Relaxed point defects in CdBe2Te3 (Cc)

Each is one defect in a periodic cell, named by the atoms that it adds and removes. Nearby atoms may have rearranged, and its site needn't be the most stable one. Unless it was free, the lattice is the bulk crystal's, which may come from another functional.

One Te vacancy (Be16Cd8Te23, charge +2), relaxed in r2SCAN+rVV10:
47
Lattice="-5.9394 6.3142 6.7698 -5.9394 -6.3142 6.7698 8.5305 6.3142 6.859" pbc="T T T"
Cd -1.408 -1.516 3.494
Te 2.209 1.011 5.84
Te -4.614 -2.888 5.939
Te -4.985 1.004 5.866
Te -0.996 3.394 5.901
Te -4.637 4.983 6.145
Te -1.014 -1.266 6.174
Te 2.582 5.023 6.159
Cd -2.365 1.112 6.75
Be 1.328 3.09 6.828
Be 4.892 5.239 6.847
Be -2.315 5.286 6.804
Te -6.107 -1.005 9.244
Te -2.148 -3.382 9.297
Te -5.704 2.878 9.263
Te 1.462 2.874 9.306
Te -2.461 5.268 9.259
Te 4.677 5.329 9.307
Te -2.185 1.289 9.518
Te 1.427 7.652 9.541
Cd 0.224 5.216 10.147
Cd -3.478 -1.087 10.18
Be 0.117 1.042 10.224
Be -7.102 1.064 10.183
Be -7.392 -2.658 10.33
Be -3.432 3.231 10.251
Be 3.73 3.24 10.267
Be 3.707 7.385 10.294
Be -2.978 7.295 10.359
Te -7.275 1.025 12.639
Te -0.077 1.013 12.707
Te -3.303 3.397 12.701
Te 0.298 9.726 12.722
Te 0.237 5.022 12.924
Cd 2.605 1.06 13.228
Cd -4.643 1.103 13.54
Cd -1.045 7.421 13.545
Be -8.234 3.06 13.594
Be -1.02 3.093 13.622
Be -4.621 5.232 13.605
Be 2.518 5.267 13.645
Be 2.566 9.365 13.655
Te -0.834 2.859 16.111
Te -4.785 5.307 16.066
Te -0.886 7.645 16.324
Be -5.77 3.278 17.017
Cd -2.152 5.227 16.966

One Te vacancy (Be16Cd8Te23, charge -2), relaxed in r2SCAN+rVV10:
47
Lattice="-5.9394 6.3142 6.7698 -5.9394 -6.3142 6.7698 8.5305 6.3142 6.859" pbc="T T T"
Cd -0.084 -0.593 3.157
Te -1.028 3.351 5.731
Te -4.947 1.032 5.801
Te -1.046 -1.386 5.919
Te -4.737 -3.054 5.96
Te 2.605 4.977 6.139
Te -4.812 5.244 6.253
Cd -2.273 1.002 6.659
Be -2.444 5.171 6.704
Be 1.253 3.043 6.768
Be -5.876 3.119 6.756
Be 4.938 5.317 6.908
Cd -5.837 -4.389 8.589
Te -6.155 -0.86 9.2
Te -2.405 5.146 9.201
Te -2.35 -3.575 9.254
Te 1.485 2.849 9.274
Te -5.793 2.934 9.251
Te 4.978 5.327 9.387
Te -2.155 1.208 9.474
Te 1.411 7.59 9.5
Be -7.145 -2.926 9.975
Cd -3.521 -1.165 10.111
Be -3.482 3.123 10.142
Cd 0.203 5.159 10.145
Be -3.779 7.003 10.087
Be -7.165 1.152 10.151
Be 3.787 7.321 10.198
Be 0.064 9.488 10.237
Be 0.138 1.014 10.32
Be 3.817 3.302 10.277
Te -7.328 0.978 12.606
Te -3.326 3.352 12.645
Te -3.754 7.257 12.579
Te 0.271 9.698 12.708
Te 0.152 1.002 12.793
Te 0.245 4.996 12.921
Cd -4.681 1.049 13.478
Be -8.351 3.056 13.517
Cd -1.089 7.392 13.507
Be -1.015 2.988 13.589
Be -4.749 5.182 13.575
Be 2.602 5.27 13.59
Te -0.952 2.981 16.093
Te -4.891 5.222 16.052
Te -0.956 7.611 16.303
Cd -2.265 5.24 17.125

One Te vacancy (Be16Cd8Te23, charge +1, atomic moments summing to 0.4 μB), relaxed in r2SCAN+rVV10:
47
Lattice="-5.9394 6.3142 6.7698 -5.9394 -6.3142 6.7698 8.5305 6.3142 6.859" pbc="T T T"
Cd -0.984 -0.795 3.02
Te 2.213 1.007 5.806
Te -1.028 -1.291 5.889
Te -4.969 0.963 5.873
Te -1.018 3.364 5.898
Te -4.724 -3.081 6.044
Te -4.676 5.024 6.123
Te 2.579 5.009 6.163
Cd -2.323 1.01 6.748
Be -5.913 3.033 6.798
Be 1.316 3.077 6.823
Be -2.354 5.268 6.772
Be 4.878 5.248 6.9
Cd -6.043 -5.389 7.267
Te -2.144 -3.366 9.232
Te -6.118 -0.973 9.25
Te -2.459 5.259 9.239
Te 1.477 2.869 9.313
Te -5.754 2.959 9.27
Te 4.755 5.281 9.382
Te -2.161 1.277 9.524
Te 1.432 7.633 9.546
Cd -3.481 -1.094 10.178
Be -7.113 1.12 10.179
Be -3.467 3.211 10.212
Cd 0.215 5.202 10.153
Be -7.389 -2.663 10.32
Be 0.151 1.028 10.255
Be -3.028 7.311 10.29
Be 3.731 7.332 10.288
Be 3.744 3.195 10.355
Te -7.284 1.017 12.625
Te -3.315 3.388 12.68
Te 0.302 9.731 12.724
Te -0.01 0.99 12.754
Te 0.232 5.003 12.932
Cd -4.653 1.096 13.536
Be -8.278 3.089 13.49
Be -4.706 5.221 13.532
Cd -1.042 7.423 13.532
Be -1.029 3.055 13.615
Be 2.542 5.208 13.642
Te -4.822 5.291 16.013
Te -0.858 2.876 16.127
Te -0.894 7.635 16.318
Be -5.776 3.268 17.016
Cd -2.2 5.256 16.965

One Te vacancy (Be16Cd8Te23, charge -3, atomic moments summing to 0.5 μB), loosely relaxed in r2SCAN+rVV10:
47
Lattice="-5.9394 6.3142 6.7698 -5.9394 -6.3142 6.7698 8.5305 6.3142 6.859" pbc="T T T"
Cd 0.307 1.92 2.158
Cd -0.27 -0.577 3.102
Te -1.053 3.353 5.741
Te -4.955 1.015 5.803
Te 2.17 0.956 5.76
Te -1.058 -1.394 5.931
Te -4.75 -3.095 6.003
Te 2.586 4.964 6.119
Te -4.815 5.237 6.257
Cd -2.28 0.993 6.654
Be -2.448 5.166 6.715
Be 1.237 3.033 6.759
Be -5.875 3.11 6.765
Be 4.921 5.299 6.891
Te -6.168 -0.882 9.212
Te -2.417 5.159 9.199
Te -5.808 2.927 9.251
Te 1.469 2.853 9.276
Te 4.912 5.283 9.369
Te -2.189 1.202 9.471
Te 1.441 7.593 9.493
Be -7.172 -2.969 9.973
Be -3.721 7.089 9.99
Cd -3.523 -1.217 10.078
Be -7.158 1.144 10.138
Be -3.503 3.137 10.13
Cd 0.194 5.173 10.134
Be 3.788 7.302 10.192
Be 0.103 1.022 10.308
Be 3.796 3.293 10.319
Te -7.338 0.98 12.607
Te -3.34 3.357 12.632
Te 0.287 9.696 12.693
Te 0.12 0.988 12.772
Te 0.238 4.996 12.915
Cd -4.687 1.044 13.471
Be -4.75 5.207 13.55
Cd -1.112 7.4 13.485
Be -1.025 2.98 13.577
Be -8.337 3.066 13.56
Be 2.602 5.238 13.604
Te -4.834 5.292 16.025
Te -8.089 2.792 16.055
Te -0.966 2.97 16.081
Te -0.95 7.624 16.289
Be -5.789 3.237 16.97
Cd -2.233 5.247 17.129

One interstitial Te atom (Be16Cd8Te25, charge -2), loosely relaxed in r2SCAN+rVV10:
49
Lattice="-5.9394 6.3142 6.7698 -5.9394 -6.3142 6.7698 8.5305 6.3142 6.859" pbc="T T T"
Te 0.135 1.313 2.734
Cd -1.235 -1.086 3.31
Te -1.224 3.402 5.626
Te -4.979 0.998 5.871
Te 2.481 4.942 5.888
Te -0.882 -1.226 6.089
Te -4.67 4.988 6.149
Be 1.068 3.069 6.175
Te -4.225 -2.852 6.365
Cd -2.324 1.089 6.744
Be -5.865 -1.107 6.798
Be -5.923 3.036 6.824
Be -2.351 5.273 6.757
Be 4.582 4.979 7.097
Te 1.253 3.012 8.452
Te -6.071 -1 9.231
Te -2.431 5.29 9.205
Te -5.736 2.922 9.296
Te -2.056 1.366 9.493
Te 4.572 5.102 9.539
Te 1.455 7.593 9.548
Be 0.415 1.238 9.791
Cd -3.352 -1.033 9.923
Be -7.19 -3.046 10.002
Cd 0.272 5.063 10.046
Be -3.425 7.33 10.085
Be -7.035 1.042 10.205
Be -3.425 3.258 10.161
Be 3.74 7.326 10.281
Be 4.028 3.091 10.842
Te 1.961 2.101 11.373
Te -3.556 7.323 12.502
Te -3.331 3.407 12.63
Te -7.202 1.022 12.671
Te 0.294 9.694 12.798
Te 0.307 4.867 12.884
Te -0.58 0.7 13.029
Cd -4.549 1.038 13.52
Be -4.544 5.306 13.512
Cd -0.929 7.284 13.546
Cd 2.169 0.808 13.735
Be -1.118 2.949 13.668
Be -7.926 3.149 13.739
Te -4.732 5.283 15.964
Te -0.948 2.93 16.104
Te -7.926 2.899 16.151
Te -0.769 7.623 16.346
Cd -2.159 5.308 17.018
Be -5.689 3.268 17.085

One interstitial Te atom (Be16Cd8Te25, charge -1, atomic moments summing to 0.6 μB), loosely relaxed in r2SCAN+rVV10:
49
Lattice="-5.9394 6.3142 6.7698 -5.9394 -6.3142 6.7698 8.5305 6.3142 6.859" pbc="T T T"
Te 0.125 1.315 2.683
Cd -1.14 -1.087 3.318
Te -1.172 3.387 5.629
Te -4.942 1.005 5.857
Te -0.909 -1.261 6.11
Te 2.557 4.917 6.082
Te -4.662 5.018 6.097
Te -4.219 -2.842 6.254
Be 1.153 3.034 6.329
Be -5.868 -1.084 6.776
Cd -2.299 1.084 6.777
Be -5.898 3.055 6.803
Be -2.348 5.248 6.758
Be 4.783 5.061 6.977
Te 0.652 2.974 8.6
Te -6.098 -1.055 9.208
Te -2.543 5.281 9.219
Te -5.748 2.901 9.275
Te 4.702 5.206 9.423
Te 1.481 7.598 9.536
Te -2.307 1.197 9.558
Be -7.216 -3.08 9.994
Cd -3.486 -1.224 10.089
Cd 0.118 5.248 10.129
Be -3.489 7.323 10.138
Be -6.987 1.001 10.189
Be 0.093 1.027 10.235
Be -3.486 3.223 10.187
Be 3.76 7.333 10.271
Be 4.236 3.19 10.671
Te 2.097 2.332 11.025
Te -3.572 7.301 12.585
Te -7.188 0.985 12.662
Te -3.317 3.407 12.659
Te -0.308 0.786 12.843
Te 0.337 9.667 12.764
Te 0.306 4.913 12.906
Cd -4.541 1.042 13.517
Cd 2.5 1.088 13.553
Be -1.071 2.969 13.601
Be -4.58 5.286 13.582
Cd -0.941 7.317 13.558
Be -7.93 3.079 13.754
Te -4.801 5.295 16.041
Te -0.956 2.91 16.05
Te -7.947 2.842 16.167
Te -0.706 7.589 16.335
Cd -2.167 5.294 16.961
Be -5.692 3.239 17.067

Cd in place of one Te atom (Be16Cd9Te23, charge +2), relaxed in r2SCAN+rVV10:
48
Lattice="-5.9394 6.3142 6.7698 -5.9394 -6.3142 6.7698 8.5305 6.3142 6.859" pbc="T T T"
Cd 0.248 1.426 2.919
Cd -1.276 -1.29 3.364
Te 2.255 1.031 5.841
Te -4.621 -2.913 5.936
Te -4.963 1.026 5.855
Te -0.979 3.39 5.86
Te -0.999 -1.241 6.101
Te -4.639 5.028 6.132
Te 2.593 5.04 6.131
Cd -2.35 1.116 6.763
Be -5.936 3.074 6.788
Be 1.341 3.106 6.817
Be -2.321 5.308 6.768
Be 4.896 5.277 6.842
Te -6.106 -0.976 9.218
Te -2.442 5.279 9.232
Te -2.154 -3.363 9.251
Te -5.699 2.906 9.252
Te 1.485 2.905 9.293
Te 4.705 5.353 9.31
Te -2.151 1.316 9.522
Te 1.427 7.669 9.526
Cd -3.47 -1.054 10.145
Cd 0.231 5.238 10.142
Be -7.093 1.091 10.167
Be 0.163 1.065 10.224
Be -3.428 3.246 10.229
Be -7.331 -2.723 10.255
Be 3.757 3.246 10.263
Be -3.044 7.312 10.293
Be 3.721 7.401 10.276
Te -7.258 1.037 12.611
Te -0.021 1.032 12.715
Te -3.295 3.418 12.684
Te 0.311 9.761 12.713
Te 0.255 5.029 12.917
Cd -4.631 1.122 13.522
Be -8.237 3.082 13.534
Cd -0.991 7.441 13.532
Cd 2.594 1.081 13.601
Be -1.015 3.097 13.608
Be -4.622 5.253 13.582
Be 2.552 5.278 13.623
Te -4.791 5.316 16.044
Te -0.862 2.907 16.105
Te -0.874 7.663 16.31
Be -5.755 3.295 17.019
Cd -2.158 5.279 16.974

Cd in place of one Te atom (Be16Cd9Te23, charge -4), relaxed in r2SCAN+rVV10:
48
Lattice="-5.9394 6.3142 6.7698 -5.9394 -6.3142 6.7698 8.5305 6.3142 6.859" pbc="T T T"
Cd 0.512 1.954 3.016
Cd -0.878 -0.318 3.102
Te -4.928 1.005 5.84
Te -4.608 -2.97 5.929
Te -1.024 3.495 5.931
Te -0.996 -1.407 6.011
Te 2.583 4.944 6.075
Te -4.642 5.076 6.083
Cd -2.201 1.033 6.539
Be -5.907 -1.085 6.808
Be 1.272 3.044 6.83
Be -5.839 3.099 6.818
Be 4.874 5.253 6.827
Be -2.36 5.278 6.852
Cd -6.155 -5.272 7.38
Te -6.202 -0.884 9.266
Te 1.461 2.867 9.317
Te -5.85 3.113 9.287
Te -2.483 5.284 9.3
Te 4.782 5.257 9.292
Te -2.303 1.235 9.401
Te 1.48 7.589 9.518
Cd -3.561 -1.287 10.029
Be -7.07 1.232 10.148
Be -3.539 3.218 10.129
Cd 0.145 5.185 10.124
Be -7.199 -2.976 10.16
Be -0.012 1.042 10.169
Be -3.371 7.347 10.236
Be 3.792 7.307 10.217
Be 3.795 3.308 10.322
Te -7.261 1.032 12.636
Te -0.1 0.979 12.596
Te -3.313 3.387 12.651
Te -3.618 7.303 12.691
Te 0.349 9.702 12.72
Te 0.291 4.989 12.919
Cd -4.615 1.049 13.494
Be -1.021 3.018 13.576
Be -8.222 3.078 13.633
Be -4.683 5.232 13.581
Cd -1.013 7.395 13.623
Te -4.787 5.336 16.044
Te -7.901 2.852 16.11
Te -0.904 2.904 16.058
Te -0.874 7.669 16.386
Be -5.67 3.26 16.992
Cd -2.14 5.226 16.963

Be in place of one Te atom (Be17Cd8Te23, charge +2), relaxed in r2SCAN+rVV10:
48
Lattice="-5.9394 6.3142 6.7698 -5.9394 -6.3142 6.7698 8.5305 6.3142 6.859" pbc="T T T"
Te 0.129 1.24 2.62
Cd -1.188 -1.227 3.355
Be -1.298 2.972 3.601
Be -0.267 1.156 5.048
Te 2.17 1.074 5.892
Te -4.64 -2.857 5.981
Te -4.908 1 5.969
Te -4.616 4.902 6.099
Te 2.548 5.093 6.059
Te -1.052 -1.048 6.164
Cd -2.201 2.03 6.209
Be -2.343 -3.121 6.834
Be -5.984 3 6.865
Be 4.851 5.303 6.88
Be -5.993 -1.065 6.991
Be 1.855 3.104 7.105
Be -2.673 5.799 7.06
Te -2.141 1.477 9.173
Te -2.165 -3.265 9.3
Te -5.789 2.823 9.326
Te 1.489 2.973 9.438
Te 4.712 5.341 9.351
Te -2.516 5.371 9.376
Te -6.219 -1.149 9.503
Te 1.392 7.676 9.61
Cd -3.467 -0.868 9.981
Be 0.056 1.084 10.141
Be -7.184 1.003 10.236
Be -3.477 3.222 10.196
Cd 0.148 5.296 10.223
Be -3.474 7.503 10.171
Be 3.776 3.317 10.352
Be 3.669 7.36 10.355
Te -0.109 1.03 12.632
Te -7.309 1.123 12.695
Te -3.325 3.385 12.684
Te 0.268 9.776 12.747
Te 0.245 5.008 13.001
Cd 2.577 1.047 13.29
Cd -4.672 1.13 13.634
Be -4.674 5.189 13.631
Cd -0.891 7.437 13.634
Be -1.047 3.057 13.656
Te -0.906 2.838 16.15
Te -4.802 5.327 16.075
Te -0.955 7.649 16.395
Cd -2.157 5.198 16.917
Be -5.82 3.313 17.035

Be in place of one Te atom (Be17Cd8Te23, charge +4), relaxed in r2SCAN+rVV10:
48
Lattice="-5.9394 6.3142 6.7698 -5.9394 -6.3142 6.7698 8.5305 6.3142 6.859" pbc="T T T"
Te 0.09 1.222 2.76
Cd -1.193 -1.204 3.26
Te -4.615 -2.98 5.898
Te -0.983 -1.431 6.031
Te -4.679 4.867 5.992
Te 2.559 4.881 6.068
Cd -2.58 0.646 6.796
Be 4.889 5.195 6.808
Be -2.752 5.634 6.971
Be 1.861 2.868 7.086
Be -0.921 7.265 8.396
Te -6.109 -1.099 9.196
Te -5.732 2.836 9.214
Te -2.164 -3.405 9.319
Te 4.719 5.208 9.256
Te -2.489 5.358 9.31
Te -2.077 1.351 9.381
Te 1.561 2.79 9.415
Be -7.207 -3.204 9.519
Te 1.322 7.569 9.49
Be -7.083 0.984 9.985
Cd -3.502 -0.944 10.114
Be 0.183 0.927 10.215
Be -3.508 3.102 10.182
Cd 0.237 5.065 10.192
Be 3.794 7.227 10.169
Be 3.84 3.191 10.313
Be -3.56 7.432 10.269
Te -0.048 0.913 12.642
Te -3.335 3.346 12.602
Te 3.475 7.276 12.594
Te -7.296 0.928 12.677
Te -3.667 7.215 12.68
Te 0.284 9.66 12.72
Te 0.225 4.91 12.917
Cd -4.495 1.009 13.443
Cd 2.589 0.989 13.548
Be -1.066 2.95 13.501
Be -8.291 3.057 13.549
Cd -0.973 7.327 13.537
Be -4.666 5.155 13.605
Be 2.542 5.179 13.562
Be 2.553 9.3 13.626
Te -0.99 2.825 15.963
Te -4.798 5.215 16.03
Te -0.849 7.58 16.328
Cd -2.143 5.202 16.847
Be -5.787 3.269 17.066

Be in place of one Te atom (Be17Cd8Te23, charge -4), loosely relaxed in r2SCAN+rVV10:
48
Lattice="-5.9394 6.3142 6.7698 -5.9394 -6.3142 6.7698 8.5305 6.3142 6.859" pbc="T T T"
Te 0.029 2.066 2.922
Te -4.881 0.976 5.688
Te -1.012 -1.333 5.826
Te -4.648 -2.971 5.953
Te 2.26 1.035 5.955
Te -0.936 3.594 6.047
Te -4.677 4.93 6.079
Te 2.693 4.959 6.097
Cd -2.208 1.097 6.596
Be -5.893 2.908 6.814
Be 4.934 5.198 6.94
Be -5.825 -1.006 6.957
Be 1.335 3.142 6.958
Be -2.427 5.275 6.977
Cd -5.953 -5.332 7.116
Be -5.907 -0.315 8.961
Te -5.795 2.274 9.242
Te -2.131 -3.331 9.316
Te 1.472 2.95 9.415
Te 4.841 5.223 9.376
Cd -6.535 5.321 9.438
Te -2.802 5.308 9.385
Te -2.108 1.212 9.459
Te 1.292 7.468 9.547
Cd -3.919 -1.118 9.951
Be -3.574 3.036 10.149
Be 3.67 7.273 10.103
Be 0.164 1.013 10.215
Be -3.677 7.593 10.226
Be 3.795 3.246 10.343
Cd -0.135 5.135 10.259
Be -6.317 -1.736 10.384
Be -7.265 0.438 10.369
Te -3.391 3.308 12.635
Te 0.015 0.949 12.693
Te 0.319 9.63 12.744
Te -7.363 0.995 12.768
Te 0.299 4.941 13.003
Cd -4.66 0.959 13.526
Be -4.743 5.21 13.529
Be -1.094 2.992 13.585
Be -8.252 3.155 13.579
Cd -1.017 7.312 13.639
Te -0.988 2.774 15.965
Te -4.822 5.238 16.019
Te -0.971 7.522 16.418
Cd -2.168 5.046 16.913
Be -5.808 3.194 16.997

Be in place of one Te atom (Be17Cd8Te23, charge +3, atomic moments summing to 0.4 μB), loosely relaxed in r2SCAN+rVV10:
48
Lattice="-5.9394 6.3142 6.7698 -5.9394 -6.3142 6.7698 8.5305 6.3142 6.859" pbc="T T T"
Te 0.078 1.236 2.754
Cd -1.187 -1.2 3.266
Te -5.031 0.957 5.75
Te -4.607 -2.973 5.9
Te -0.981 -1.437 6.034
Te -4.675 4.856 5.992
Te 2.589 4.869 6.026
Be 4.894 5.186 6.798
Cd -2.606 0.567 6.909
Be -2.755 5.649 6.978
Be 1.907 2.883 7.094
Be -0.88 7.227 8.372
Te -6.126 -1.089 9.217
Te -5.757 2.818 9.231
Te 4.731 5.216 9.253
Te -2.566 5.34 9.323
Te -2.059 1.414 9.431
Te 1.562 2.826 9.419
Be -7.215 -3.184 9.526
Te 1.367 7.55 9.479
Cd -3.443 -0.988 10.01
Be -7.131 0.976 10.014
Be 0.189 0.958 10.221
Be -3.527 3.164 10.191
Cd 0.156 5.08 10.181
Be 3.805 7.241 10.178
Be 3.832 3.209 10.31
Be -3.576 7.437 10.254
Te -7.28 0.903 12.643
Te -3.326 3.352 12.625
Te -0.04 0.92 12.651
Te -3.702 7.219 12.671
Te 0.298 9.648 12.709
Te 0.237 4.916 12.915
Cd -4.474 0.989 13.41
Cd 2.603 0.992 13.544
Be -8.277 3.026 13.537
Be -1.06 2.962 13.514
Cd -1.014 7.328 13.518
Be -4.664 5.153 13.614
Be 2.55 5.189 13.585
Be 2.556 9.288 13.641
Te -0.989 2.842 15.977
Te -4.811 5.225 16.039
Te -8.084 2.873 16.05
Te -0.88 7.59 16.305
Cd -2.159 5.214 16.844
Be -5.771 3.243 17.046

One interstitial Be atom (Be33Cd16Te48, charge +2), relaxed in r2SCAN+rVV10:
97
Lattice="4.6438 0 -13.5842 -14.4698 0 -0.0891 -7.2349 12.6283 -0.0446" pbc="T T T"
Be -9.817 5.263 -13.67
Be -9.786 9.362 -13.664
Be -6.154 3.058 -13.627
Be 1.047 3.071 -13.594
Be -2.585 5.265 -13.61
Be -6.203 11.553 -13.65
Be -15.896 11.65 -11.901
Te -9.973 5.275 -11.206
Te -9.638 9.185 -11.181
Te -2.365 9.294 -11.15
Te -13.512 11.611 -11.202
Te -6.429 11.614 -11.193
Te -6.014 2.928 -11.148
Te 1.212 2.898 -11.108
Te -2.754 5.35 -11.143
Te -9.636 1.188 -10.99
Te -13.278 7.591 -10.975
Te -2.434 1.357 -10.92
Te -6.061 7.634 -10.92
Cd -7.349 5.229 -10.266
Be -7.289 1.087 -10.2
Be -0.134 1.063 -10.184
Be -11.025 3.301 -10.242
Be -3.726 3.293 -10.183
Cd -0.126 5.209 -10.226
Be -10.976 7.337 -10.249
Be -3.806 7.342 -10.15
Be -14.492 9.519 -10.221
Be -7.351 9.556 -10.209
Cd -10.726 11.541 -10.238
Cd -3.903 11.501 -10.142
Te -7.529 0.998 -7.777
Te -10.793 3.365 -7.792
Te -11.144 7.31 -7.803
Te -14.417 9.694 -7.779
Te -0.315 1.003 -7.73
Te -3.56 3.412 -7.719
Te -3.922 7.343 -7.719
Te -7.194 9.712 -7.735
Te -14.447 4.999 -7.561
Te -7.215 5.008 -7.512
Te -18.068 11.326 -7.525
Te -10.856 11.328 -7.503
Cd -12.162 1.101 -6.904
Cd -4.892 1.122 -6.86
Be -12.131 5.246 -6.885
Cd -15.747 7.381 -6.925
Cd -8.515 7.398 -6.885
Be -12.112 9.347 -6.853
Be -15.733 11.562 -6.883
Be -8.488 3.056 -6.839
Be -1.262 3.058 -6.784
Be -4.905 5.258 -6.814
Be -4.905 9.38 -6.779
Be -8.528 11.568 -6.837
Te -8.344 2.922 -4.361
Te -12.309 5.304 -4.424
Te -5.077 5.315 -4.359
Te -11.964 9.22 -4.377
Te -15.919 11.617 -4.425
Te -8.731 11.62 -4.369
Te -1.111 2.918 -4.307
Te -4.735 9.244 -4.284
Te -15.617 7.616 -4.165
Te -11.982 1.325 -4.132
Te -4.775 1.315 -4.094
Te -8.383 7.614 -4.116
Cd -6.074 11.58 -3.62
Be -9.656 1.056 -3.463
Be -13.286 3.273 -3.48
Cd -9.682 5.217 -3.502
Cd -2.445 5.222 -3.461
Be -13.299 7.363 -3.484
Be -16.88 9.57 -3.489
Cd -13.277 11.529 -3.533
Be -2.462 1.075 -3.419
Be -6.049 3.271 -3.419
Be -6.076 7.364 -3.43
Be -9.67 9.548 -3.443
Te -9.831 1.015 -0.997
Te -2.666 1.003 -0.956
Te -13.088 3.434 -0.994
Te -13.473 7.317 -1.018
Te -6.228 7.311 -0.971
Te -16.727 9.691 -1.011
Te -9.513 9.702 -0.96
Te -5.889 3.415 -0.933
Te -16.767 5 -0.781
Te -20.38 11.348 -0.761
Te -13.156 11.308 -0.758
Te -9.531 5.006 -0.729
Cd -14.52 1.217 -0.255
Cd -18.062 7.389 -0.163
Cd -7.187 1.086 -0.111
Cd -10.842 7.384 -0.11
Be -7.229 9.328 -0.092
Be -17.982 11.571 -0.143

Te in place of one Cd atom (Be32Cd15Te49, charge +2), relaxed in r2SCAN+rVV10:
96
Lattice="4.6438 0 -13.5842 -14.4698 0 -0.0891 -7.2349 12.6283 -0.0446" pbc="T T T"
Be -13.367 11.566 -13.656
Be -6.106 3.063 -13.585
Be -2.593 5.249 -13.584
Be -9.883 5.336 -13.613
Be -2.629 9.284 -13.555
Be -9.812 9.38 -13.616
Be -6.248 11.507 -13.596
Be 1.006 3.126 -13.537
Te -9.997 5.331 -11.176
Te -13.578 11.599 -11.215
Te -6.411 11.619 -11.158
Te -6.008 2.941 -11.128
Te 1.186 2.928 -11.079
Te -2.766 5.303 -11.138
Te -9.649 9.224 -11.149
Te -2.406 9.202 -11.1
Te -9.664 1.27 -10.885
Te -2.447 1.311 -10.872
Te -13.299 7.621 -10.943
Te -6.066 7.622 -10.895
Be -7.249 1.041 -10.268
Be -11.006 3.315 -10.277
Cd -7.36 5.238 -10.268
Be -14.571 9.564 -10.254
Cd -10.945 11.533 -10.29
Be -0.142 1.062 -10.171
Be -3.707 3.262 -10.177
Cd -0.142 5.242 -10.217
Be -10.994 7.387 -10.233
Be -3.759 7.354 -10.194
Be -7.359 9.556 -10.204
Cd -3.812 11.424 -10.241
Te -7.567 1.012 -7.81
Te -10.814 3.368 -7.795
Te -11.173 7.318 -7.784
Te -14.435 9.703 -7.785
Te -0.326 1.007 -7.718
Te -3.583 3.405 -7.702
Te -3.936 7.326 -7.742
Te -7.202 9.71 -7.732
Te -18.088 11.344 -7.571
Te -14.471 5.006 -7.546
Te -7.234 5.018 -7.507
Te -10.858 11.314 -7.524
Cd -12.174 1.097 -6.885
Cd -4.904 1.089 -6.89
Be -12.157 5.248 -6.885
Cd -15.77 7.404 -6.934
Cd -8.536 7.407 -6.884
Be -15.765 11.56 -6.9
Be -8.507 3.071 -6.842
Be -1.279 3.059 -6.784
Be -4.92 5.265 -6.812
Be -12.139 9.363 -6.84
Be -4.902 9.375 -6.814
Be -8.54 11.566 -6.845
Te -8.356 2.913 -4.359
Te -12.318 5.301 -4.408
Te -5.1 5.311 -4.355
Te -11.977 9.222 -4.36
Te -15.949 11.627 -4.436
Te -8.723 11.614 -4.377
Te -1.132 2.935 -4.292
Te -4.735 9.229 -4.325
Te -15.627 7.621 -4.165
Te -12.02 1.316 -4.113
Te -4.787 1.301 -4.093
Te -8.397 7.626 -4.114
Be -9.688 1.06 -3.452
Be -2.448 1.06 -3.46
Be -13.306 3.267 -3.484
Cd -9.678 5.225 -3.507
Cd -2.472 5.245 -3.454
Be -13.318 7.367 -3.477
Be -16.901 9.571 -3.492
Cd -13.322 11.518 -3.526
Cd -6.08 11.538 -3.535
Be -6.059 3.267 -3.417
Be -6.086 7.374 -3.433
Be -9.684 9.56 -3.426
Te -9.861 1.009 -0.983
Te -2.813 1.014 -0.968
Te -13.054 3.585 -0.965
Te -13.501 7.339 -1.011
Te -6.26 7.303 -0.967
Te -16.739 9.692 -1.007
Te -5.909 3.401 -0.927
Te -9.53 9.697 -0.935
Te -16.801 5.022 -0.771
Te -20.31 11.11 -0.83
Te -13.184 11.323 -0.75
Te -9.538 5.027 -0.73
Te -14.437 1.061 -0.161
Cd -7.234 1.093 -0.056
Cd -18.1 7.407 -0.128
Cd -10.874 7.4 -0.076
